Relaxed crystal structures

MnCrSbO6 (P312), relaxed in r2SCAN:
{"group": "P312", "cell": {"a": 4.952, "c": 4.307}, "sites": [["Cr", "1a", 0, 0, 0], ["Mn", "1d", "1/3", "2/3", 0.5], ["Sb", "1f", "2/3", "1/3", 0.5], ["O", "6l", 0.0121, 0.3472, 0.2577]]}

RuVSbO6 (P42nm), relaxed in r2SCAN:
{"group": "P4_2nm", "cell": {"a": 4.572, "c": 9.318}, "sites": [["Ru", "2a", 0, 0, 0.004], ["V", "2a", 0, 0, 0.3388], ["Sb", "2a", 0, 0, 0.6706], ["O", "4c", 0.3043, 0.3043, 0.0034], ["O", "4c", 0.3028, 0.3028, 0.3373], ["O", "4c", 0.3067, 0.3067, 0.6734]]}

FeVSbO6 (P42nm), relaxed in r2SCAN:
{"group": "P4_2nm", "cell": {"a": 4.576, "c": 9.115}, "sites": [["Fe", "2a", 0, 0, 0.005], ["V", "2a", 0, 0, 0.3355], ["Sb", "2a", 0, 0, 0.6682], ["O", "4c", 0.308, 0.308, -0.0027], ["O", "4c", 0.2951, 0.2951, 0.3316], ["O", "4c", 0.3046, 0.3046, 0.6712]]}

MnCrSbO6 (P42nm), relaxed in r2SCAN:
{"group": "P4_2nm", "cell": {"a": 4.526, "c": 8.981}, "sites": [["Cr", "2a", 0, 0, 0.004], ["Mn", "2a", 0, 0, 0.3365], ["Sb", "2a", 0, 0, 0.6711], ["O", "4c", 0.3077, 0.3077, -0.0015], ["O", "4c", 0.2986, 0.2986, 0.3379], ["O", "4c", 0.3102, 0.3102, 0.6753]]}

NiMnSbO6 (P42nm), relaxed in r2SCAN:
{"group": "P4_2nm", "cell": {"a": 4.513, "c": 8.893}, "sites": [["Ni", "2a", 0, 0, 0.004], ["Mn", "2a", 0, 0, 0.3378], ["Sb", "2a", 0, 0, 0.6707], ["O", "4c", 0.3064, 0.3064, -0.0021], ["O", "4c", 0.3017, 0.3017, 0.3414], ["O", "4c", 0.3129, 0.3129, 0.6722]]}

NiMnSbO6 (C2/m), relaxed in r2SCAN:
{"group": "C2/m", "cell": {"a": 8.598, "b": 6.419, "c": 7.065, "beta": 111.56}, "sites": [["Sb", "2a", 0, 0, 0], ["Sb", "2c", 0, 0, 0.5], ["Mn", "4i", 0.3376, 0, 0.3289], ["Ni", "4i", 0.3395, 0, 0.8322], ["O", "4i", 0.8902, 0, 0.202], ["O", "4i", 0.2372, 0, 0.5339], ["O", "4i", 0.4353, 0, 0.1299], ["O", "4h", 0, 0.3114, 0.5], ["O", "8j", 0.3292, 0.307, 0.8264]]}

CuMnSbO6 (C2/m), relaxed in r2SCAN:
{"group": "C2/m", "cell": {"a": 8.697, "b": 6.419, "c": 7.063, "beta": 111.63}, "sites": [["Sb", "2a", 0, 0, 0], ["Sb", "2c", 0, 0, 0.5], ["Mn", "4i", 0.338, 0, 0.3278], ["Cu", "4i", 0.3388, 0, 0.8302], ["O", "4i", 0.895, 0, 0.2033], ["O", "4i", 0.2336, 0, 0.53], ["O", "4i", 0.4309, 0, 0.131], ["O", "4h", 0, 0.3129, 0.5], ["O", "8j", 0.3286, 0.3082, 0.8262]]}

NiCrSbO6 (C2/m), relaxed in r2SCAN:
{"group": "C2/m", "cell": {"a": 8.636, "b": 6.435, "c": 7.07, "beta": 111.09}, "sites": [["Sb", "2a", 0, 0, 0], ["Sb", "2c", 0, 0, 0.5], ["Cr", "4i", 0.3399, 0, 0.3208], ["Ni", "4i", 0.3382, 0, 0.8271], ["O", "4i", 0.8927, 0, 0.2036], ["O", "4i", 0.2347, 0, 0.5253], ["O", "4i", 0.4317, 0, 0.1387], ["O", "4h", 0, 0.3115, 0.5], ["O", "8j", 0.3308, 0.3059, 0.8289]]}

NiCrSbO6 (P42nm), relaxed in r2SCAN:
{"group": "P4_2nm", "cell": {"a": 4.483, "c": 9.042}, "sites": [["Ni", "2a", 0, 0, 0], ["Cr", "2a", 0, 0, 0.3344], ["Sb", "2a", 0, 0, 0.6671], ["O", "4c", 0.1906, 0.1906, 0.1712], ["O", "4c", 0.1959, 0.1959, 0.4956], ["O", "4c", 0.2044, 0.2044, 0.8347]]}

NiMnSbO6 (Cmmm), relaxed in r2SCAN:
{"group": "Cmmm", "cell": {"a": 6.463, "b": 6.325, "c": 8.875}, "sites": [["Sb", "2a", 0, 0, 0], ["Sb", "2c", 0.5, 0, 0.5], ["Ni", "4k", 0, 0, 0.3339], ["Mn", "4l", 0, 0.5, 0.1684], ["O", "4g", 0.312, 0, 0], ["O", "8o", 0.3079, 0, 0.3262], ["O", "4j", 0, 0.1862, 0.5], ["O", "8n", 0, 0.1984, 0.1704]]}
